Relaxed structures from a DFT study of CH3CH(CH3)OH adsorbed on Si-terminated C49-TiSi2(021) (axes a < c < b)

They can include metastable forms and reference structures, such as a clean host or a free molecule. Learned potentials proposed many of the starting structures, and made any amorphous part.

A slab (C3H8OSi60Ti30), relaxed in rev-vdW-DF2 with the first 50 atoms held:
102
Lattice="11.7086 0 0 -1.6479 11.592 0 0 0 27.5" pbc="T T F"
Si 1.822 2.099 6
Si 10.859 4.418 6
Si 8.188 6.736 6
Si 5.517 9.055 6
Si 2.845 11.373 6
Si 8.806 2.053 6.371
Si 6.135 4.371 6.371
Si 3.464 6.689 6.371
Si 0.793 9.008 6.371
Si 9.83 11.326 6.371
Ti 7.108 0.096 7.026
Ti 4.437 2.414 7.026
Ti 1.766 4.732 7.026
Ti -0.906 7.051 7.026
Ti 8.132 9.369 7.026
Ti 11.299 2.226 7.299
Ti 8.627 4.544 7.299
Ti 5.956 6.863 7.299
Ti 3.285 9.181 7.299
Ti 0.614 11.499 7.299
Si 9.6 0.269 7.954
Si 6.929 2.587 7.954
Si 4.258 4.906 7.954
Si 1.586 7.224 7.954
Si -1.085 9.543 7.954
Si 4.876 0.222 8.325
Si 2.205 2.541 8.325
Si -0.466 4.859 8.325
Si 8.571 7.177 8.325
Si 5.9 9.496 8.325
Si 0.732 0.844 9.162
Si 9.77 3.162 9.162
Si 7.098 5.481 9.162
Si 4.427 7.799 9.162
Si 1.756 10.117 9.162
Si 7.717 0.797 9.533
Si 5.045 3.115 9.533
Si 2.374 5.434 9.533
Si -0.297 7.752 9.533
Si 8.74 10.07 9.533
Ti 3.347 1.158 10.188
Ti 0.676 3.477 10.188
Ti 9.713 5.795 10.188
Ti 7.042 8.114 10.188
Ti 4.371 10.432 10.188
Ti 10.209 0.97 10.46
Ti 7.538 3.289 10.46
Ti 4.866 5.607 10.46
Ti 2.195 7.926 10.46
Ti -0.476 10.244 10.46
Si 5.837 1.348 11.123
Si 3.167 3.651 11.134
Si 0.495 5.969 11.137
Si 9.556 8.286 11.118
Si 6.871 10.62 11.118
Si 1.142 1.321 11.512
Si 10.181 3.634 11.513
Si 7.509 5.934 11.5
Si 4.796 8.228 11.495
Si 2.151 10.586 11.503
Si 8.709 1.935 12.322
Si 6.036 4.24 12.322
Si 3.338 6.546 12.326
Si 0.678 8.892 12.324
Si 9.731 11.216 12.322
Si 3.913 1.817 12.813
Si 1.245 4.135 12.808
Si 10.277 6.453 12.829
Si 7.669 8.759 12.757
Si 4.924 11.148 12.803
Ti 11.243 2.161 13.343
Ti 8.576 4.477 13.336
Ti 5.916 6.757 13.322
Ti 3.189 9.129 13.341
Ti 0.554 11.44 13.328
Ti 6.453 2.04 13.611
Ti 3.784 4.349 13.612
Ti 1.1 6.678 13.614
Ti 10.144 9 13.607
Ti 7.482 11.31 13.588
Si 5.666 9.209 14.036
Si 4.766 0.124 14.376
Si 2.111 2.439 14.368
Si -0.556 4.751 14.37
Si 8.458 7.083 14.379
Si 8.879 2.157 14.632
Si 6.214 4.451 14.643
Si 3.53 6.76 14.645
Si 0.857 9.098 14.645
Si 9.933 11.413 14.636
O 6.748 10.083 15.529
H 7.527 9.477 15.689
H 5.432 11.313 16.499
C 6.161 10.564 16.845
H 4.695 8.967 16.892
H 9.413 0.411 17.067
C 5.483 9.398 17.526
C 7.278 11.201 17.638
H 6.207 8.609 17.782
H 8.035 10.455 17.93
H 5.016 9.751 18.457
H 8.505 0.044 18.556

A slab (C3H8OSi60Ti30), relaxed in rev-vdW-DF2 with the first 50 atoms held:
102
Lattice="11.7086 0 0 -1.6479 11.592 0 0 0 27.5" pbc="T T F"
Si 1.822 2.099 6
Si 10.859 4.418 6
Si 8.188 6.736 6
Si 5.517 9.055 6
Si 2.845 11.373 6
Si 8.806 2.053 6.371
Si 6.135 4.371 6.371
Si 3.464 6.689 6.371
Si 0.793 9.008 6.371
Si 9.83 11.326 6.371
Ti 7.108 0.096 7.026
Ti 4.437 2.414 7.026
Ti 1.766 4.732 7.026
Ti -0.906 7.051 7.026
Ti 8.132 9.369 7.026
Ti 11.299 2.226 7.299
Ti 8.627 4.544 7.299
Ti 5.956 6.863 7.299
Ti 3.285 9.181 7.299
Ti 0.614 11.499 7.299
Si 9.6 0.269 7.954
Si 6.929 2.587 7.954
Si 4.258 4.906 7.954
Si 1.586 7.224 7.954
Si -1.085 9.543 7.954
Si 4.876 0.222 8.325
Si 2.205 2.541 8.325
Si -0.466 4.859 8.325
Si 8.571 7.177 8.325
Si 5.9 9.496 8.325
Si 0.732 0.844 9.162
Si 9.77 3.162 9.162
Si 7.098 5.481 9.162
Si 4.427 7.799 9.162
Si 1.756 10.117 9.162
Si 7.717 0.797 9.533
Si 5.045 3.115 9.533
Si 2.374 5.434 9.533
Si -0.297 7.752 9.533
Si 8.74 10.07 9.533
Ti 3.347 1.158 10.188
Ti 0.676 3.477 10.188
Ti 9.713 5.795 10.188
Ti 7.042 8.114 10.188
Ti 4.371 10.432 10.188
Ti 10.209 0.97 10.46
Ti 7.538 3.289 10.46
Ti 4.866 5.607 10.46
Ti 2.195 7.926 10.46
Ti -0.476 10.244 10.46
Si 5.843 1.337 11.139
Si 3.171 3.656 11.136
Si 0.502 5.977 11.138
Si 9.541 8.294 11.137
Si 6.868 10.61 11.138
Si 1.147 1.321 11.516
Si 10.185 3.64 11.515
Si 7.514 5.959 11.515
Si 4.842 8.276 11.515
Si 2.167 10.592 11.511
Si 8.713 1.946 12.327
Si 6.043 4.263 12.327
Si 3.369 6.579 12.325
Si 0.692 8.892 12.299
Si 9.736 11.219 12.328
Si 3.919 1.821 12.817
Si 1.253 4.145 12.821
Si 10.29 6.461 12.815
Si 7.619 8.78 12.824
Si 4.946 11.092 12.818
Ti 11.251 2.172 13.34
Ti 8.58 4.489 13.334
Ti 5.91 6.806 13.338
Ti 3.231 9.123 13.316
Ti 0.564 11.437 13.322
Ti 6.46 2.046 13.612
Ti 3.788 4.364 13.613
Ti 1.113 6.711 13.617
Ti 10.175 9.001 13.617
Ti 7.483 11.32 13.615
Si 4.785 0.121 14.36
Si 2.114 2.441 14.367
Si -0.544 4.774 14.371
Si 8.494 7.085 14.37
Si 5.809 9.394 14.37
Si 8.885 2.148 14.642
Si 6.219 4.46 14.642
Si 3.548 6.784 14.637
Si 9.917 11.417 14.644
Si 0.847 9.084 14.678
H 1.933 10.521 16.305
O 1.357 9.747 16.542
H 2.896 8.388 16.929
H 0.689 7.253 17.149
C 2.085 8.874 17.501
C 1.09 7.843 17.986
H 3.354 10.504 18.168
H 0.253 8.329 18.509
C 2.662 9.757 18.587
H 1.59 7.152 18.68
H 1.862 10.277 19.134
H 3.229 9.14 19.298

A slab (C3H8OSi60Ti30), relaxed in rev-vdW-DF2 with the first 50 atoms held:
102
Lattice="11.7086 0 0 -1.6479 11.592 0 0 0 27.5" pbc="T T F"
Si 1.822 2.099 6
Si 10.859 4.418 6
Si 8.188 6.736 6
Si 5.517 9.055 6
Si 2.845 11.373 6
Si 8.806 2.053 6.371
Si 6.135 4.371 6.371
Si 3.464 6.689 6.371
Si 0.793 9.008 6.371
Si 9.83 11.326 6.371
Ti 7.108 0.096 7.026
Ti 4.437 2.414 7.026
Ti 1.766 4.732 7.026
Ti -0.906 7.051 7.026
Ti 8.132 9.369 7.026
Ti 11.299 2.226 7.299
Ti 8.627 4.544 7.299
Ti 5.956 6.863 7.299
Ti 3.285 9.181 7.299
Ti 0.614 11.499 7.299
Si 9.6 0.269 7.954
Si 6.929 2.587 7.954
Si 4.258 4.906 7.954
Si 1.586 7.224 7.954
Si -1.085 9.543 7.954
Si 4.876 0.222 8.325
Si 2.205 2.541 8.325
Si -0.466 4.859 8.325
Si 8.571 7.177 8.325
Si 5.9 9.496 8.325
Si 0.732 0.844 9.162
Si 9.77 3.162 9.162
Si 7.098 5.481 9.162
Si 4.427 7.799 9.162
Si 1.756 10.117 9.162
Si 7.717 0.797 9.533
Si 5.045 3.115 9.533
Si 2.374 5.434 9.533
Si -0.297 7.752 9.533
Si 8.74 10.07 9.533
Ti 3.347 1.158 10.188
Ti 0.676 3.477 10.188
Ti 9.713 5.795 10.188
Ti 7.042 8.114 10.188
Ti 4.371 10.432 10.188
Ti 10.209 0.97 10.46
Ti 7.538 3.289 10.46
Ti 4.866 5.607 10.46
Ti 2.195 7.926 10.46
Ti -0.476 10.244 10.46
Si 5.844 1.339 11.13
Si 3.172 3.656 11.134
Si 0.501 5.975 11.136
Si 9.548 8.292 11.13
Si 6.862 10.6 11.144
Si 1.15 1.327 11.514
Si 10.19 3.642 11.513
Si 7.514 5.945 11.501
Si 4.821 8.256 11.493
Si 2.164 10.592 11.509
Si 8.718 1.952 12.316
Si 6.042 4.253 12.321
Si 3.363 6.577 12.33
Si 0.692 8.9 12.328
Si 9.743 11.223 12.316
Si 3.924 1.83 12.81
Si 1.259 4.149 12.81
Si 10.294 6.461 12.821
Si 7.653 8.77 12.822
Si 4.937 11.16 12.817
Ti 11.261 2.18 13.341
Ti 8.585 4.487 13.332
Ti 5.913 6.785 13.297
Ti 3.236 9.138 13.341
Ti 0.568 11.45 13.335
Ti 6.463 2.056 13.611
Ti 3.796 4.369 13.614
Ti 1.119 6.689 13.611
Ti 10.156 9.007 13.611
Ti 7.494 11.34 13.554
Si 5.746 9.299 14.221
Si 4.78 0.134 14.363
Si 2.127 2.456 14.363
Si -0.54 4.764 14.366
Si 8.48 7.042 14.364
Si 8.897 2.145 14.631
Si 6.229 4.476 14.639
Si 3.56 6.793 14.645
Si 0.879 9.109 14.646
Si 9.907 11.428 14.628
H 7.114 8.373 15.948
O 6.343 9 16.086
H 7.26 10.875 16.286
H 4.821 11.062 16.774
C 6.772 10.14 16.957
H 8.657 9.188 17.448
C 5.517 10.727 17.557
C 7.776 9.609 17.955
H 7.431 0.012 18.165
H 5.01 9.99 18.197
H 7.322 8.838 18.595
H 8.119 10.434 18.596

A slab (C3H8OSi60Ti30), relaxed in rev-vdW-DF2 with the first 50 atoms held:
102
Lattice="11.7086 0 0 -1.6479 11.592 0 0 0 27.5" pbc="T T F"
Si 1.822 2.099 6
Si 10.859 4.418 6
Si 8.188 6.736 6
Si 5.517 9.055 6
Si 2.845 11.373 6
Si 8.806 2.053 6.371
Si 6.135 4.371 6.371
Si 3.464 6.689 6.371
Si 0.793 9.008 6.371
Si 9.83 11.326 6.371
Ti 7.108 0.096 7.026
Ti 4.437 2.414 7.026
Ti 1.766 4.732 7.026
Ti -0.906 7.051 7.026
Ti 8.132 9.369 7.026
Ti 11.299 2.226 7.299
Ti 8.627 4.544 7.299
Ti 5.956 6.863 7.299
Ti 3.285 9.181 7.299
Ti 0.614 11.499 7.299
Si 9.6 0.269 7.954
Si 6.929 2.587 7.954
Si 4.258 4.906 7.954
Si 1.586 7.224 7.954
Si -1.085 9.543 7.954
Si 4.876 0.222 8.325
Si 2.205 2.541 8.325
Si -0.466 4.859 8.325
Si 8.571 7.177 8.325
Si 5.9 9.496 8.325
Si 0.732 0.844 9.162
Si 9.77 3.162 9.162
Si 7.098 5.481 9.162
Si 4.427 7.799 9.162
Si 1.756 10.117 9.162
Si 7.717 0.797 9.533
Si 5.045 3.115 9.533
Si 2.374 5.434 9.533
Si -0.297 7.752 9.533
Si 8.74 10.07 9.533
Ti 3.347 1.158 10.188
Ti 0.676 3.477 10.188
Ti 9.713 5.795 10.188
Ti 7.042 8.114 10.188
Ti 4.371 10.432 10.188
Ti 10.209 0.97 10.46
Ti 7.538 3.289 10.46
Ti 4.866 5.607 10.46
Ti 2.195 7.926 10.46
Ti -0.476 10.244 10.46
Si 5.843 1.337 11.14
Si 3.172 3.655 11.137
Si 0.502 5.977 11.137
Si 9.54 8.294 11.137
Si 6.869 10.61 11.137
Si 1.147 1.322 11.516
Si 10.185 3.64 11.515
Si 7.513 5.959 11.515
Si 4.842 8.276 11.515
Si 2.167 10.592 11.511
Si 8.713 1.945 12.327
Si 6.042 4.263 12.327
Si 3.369 6.579 12.326
Si 0.691 8.891 12.295
Si 9.736 11.219 12.328
Si 3.92 1.819 12.821
Si 1.253 4.145 12.822
Si 10.289 6.46 12.815
Si 7.619 8.779 12.823
Si 4.947 11.091 12.816
Ti 11.25 2.172 13.34
Ti 8.58 4.489 13.334
Ti 5.91 6.805 13.338
Ti 3.23 9.124 13.318
Ti 0.564 11.436 13.323
Ti 6.46 2.045 13.613
Ti 3.788 4.364 13.613
Ti 1.112 6.711 13.615
Ti 10.174 9.001 13.615
Ti 7.483 11.32 13.615
Si 4.79 0.114 14.362
Si 2.114 2.442 14.367
Si -0.545 4.774 14.371
Si 8.495 7.085 14.37
Si 5.81 9.393 14.37
Si 8.884 2.147 14.643
Si 6.219 4.46 14.641
Si 3.546 6.787 14.639
Si 9.916 11.416 14.644
Si 0.843 9.086 14.672
H 2.076 10.363 16.336
O 1.365 9.699 16.534
H 2.522 8.031 17.021
H 0.103 7.47 17.203
C 1.839 8.72 17.549
C 0.613 7.979 18.034
H 3.446 10.026 18.202
H -0.094 8.671 18.514
C 2.584 9.486 18.622
H 0.914 7.215 18.766
H 1.92 10.205 19.122
H 2.967 8.782 19.375

A slab (C3H8OSi60Ti30), relaxed in rev-vdW-DF2 with the first 50 atoms held:
102
Lattice="11.7086 0 0 -1.6479 11.592 0 0 0 27.5" pbc="T T F"
Si 1.822 2.099 6
Si 10.859 4.418 6
Si 8.188 6.736 6
Si 5.517 9.055 6
Si 2.845 11.373 6
Si 8.806 2.053 6.371
Si 6.135 4.371 6.371
Si 3.464 6.689 6.371
Si 0.793 9.008 6.371
Si 9.83 11.326 6.371
Ti 7.108 0.096 7.026
Ti 4.437 2.414 7.026
Ti 1.766 4.732 7.026
Ti -0.906 7.051 7.026
Ti 8.132 9.369 7.026
Ti 11.299 2.226 7.299
Ti 8.627 4.544 7.299
Ti 5.956 6.863 7.299
Ti 3.285 9.181 7.299
Ti 0.614 11.499 7.299
Si 9.6 0.269 7.954
Si 6.929 2.587 7.954
Si 4.258 4.906 7.954
Si 1.586 7.224 7.954
Si -1.085 9.543 7.954
Si 4.876 0.222 8.325
Si 2.205 2.541 8.325
Si -0.466 4.859 8.325
Si 8.571 7.177 8.325
Si 5.9 9.496 8.325
Si 0.732 0.844 9.162
Si 9.77 3.162 9.162
Si 7.098 5.481 9.162
Si 4.427 7.799 9.162
Si 1.756 10.117 9.162
Si 7.717 0.797 9.533
Si 5.045 3.115 9.533
Si 2.374 5.434 9.533
Si -0.297 7.752 9.533
Si 8.74 10.07 9.533
Ti 3.347 1.158 10.188
Ti 0.676 3.477 10.188
Ti 9.713 5.795 10.188
Ti 7.042 8.114 10.188
Ti 4.371 10.432 10.188
Ti 10.209 0.97 10.46
Ti 7.538 3.289 10.46
Ti 4.866 5.607 10.46
Ti 2.195 7.926 10.46
Ti -0.476 10.244 10.46
Si 5.839 1.333 11.134
Si 3.166 3.651 11.137
Si 0.519 5.967 11.118
Si 9.542 8.302 11.119
Si 6.861 10.621 11.123
Si 1.144 1.315 11.513
Si 10.18 3.615 11.5
Si 7.468 5.909 11.495
Si 4.822 8.268 11.503
Si 2.165 10.595 11.512
Si 8.708 1.922 12.322
Si 6.009 4.228 12.326
Si 3.349 6.573 12.323
Si 0.694 8.898 12.322
Si 9.732 11.209 12.322
Si 3.916 1.817 12.808
Si 1.24 4.135 12.83
Si 10.34 6.441 12.757
Si 7.595 8.829 12.803
Si 4.936 11.091 12.812
Ti 11.247 2.158 13.336
Ti 8.587 4.439 13.322
Ti 5.861 6.811 13.341
Ti 3.226 9.121 13.328
Ti 0.558 11.435 13.343
Ti 6.455 2.031 13.612
Ti 3.772 4.359 13.614
Ti 1.107 6.682 13.607
Ti 10.154 8.992 13.589
Ti 7.477 11.314 13.611
Si 8.338 6.89 14.037
Si 4.782 0.12 14.368
Si 2.116 2.432 14.37
Si -0.58 4.765 14.379
Si 5.789 9.398 14.376
Si 8.885 2.132 14.643
Si 6.201 4.441 14.646
Si 3.528 6.78 14.644
Si 0.896 9.095 14.636
Si 9.903 11.431 14.632
O 9.422 7.764 15.53
H 10.201 7.157 15.69
H 8.117 9.005 16.499
C 8.84 8.25 16.845
H 7.36 6.665 16.894
H -1.25 9.674 17.065
C 8.151 7.091 17.528
C 9.962 8.878 17.638
H 8.869 6.297 17.788
H -0.997 8.126 17.932
H 7.686 7.451 18.457
H 9.546 9.321 18.554
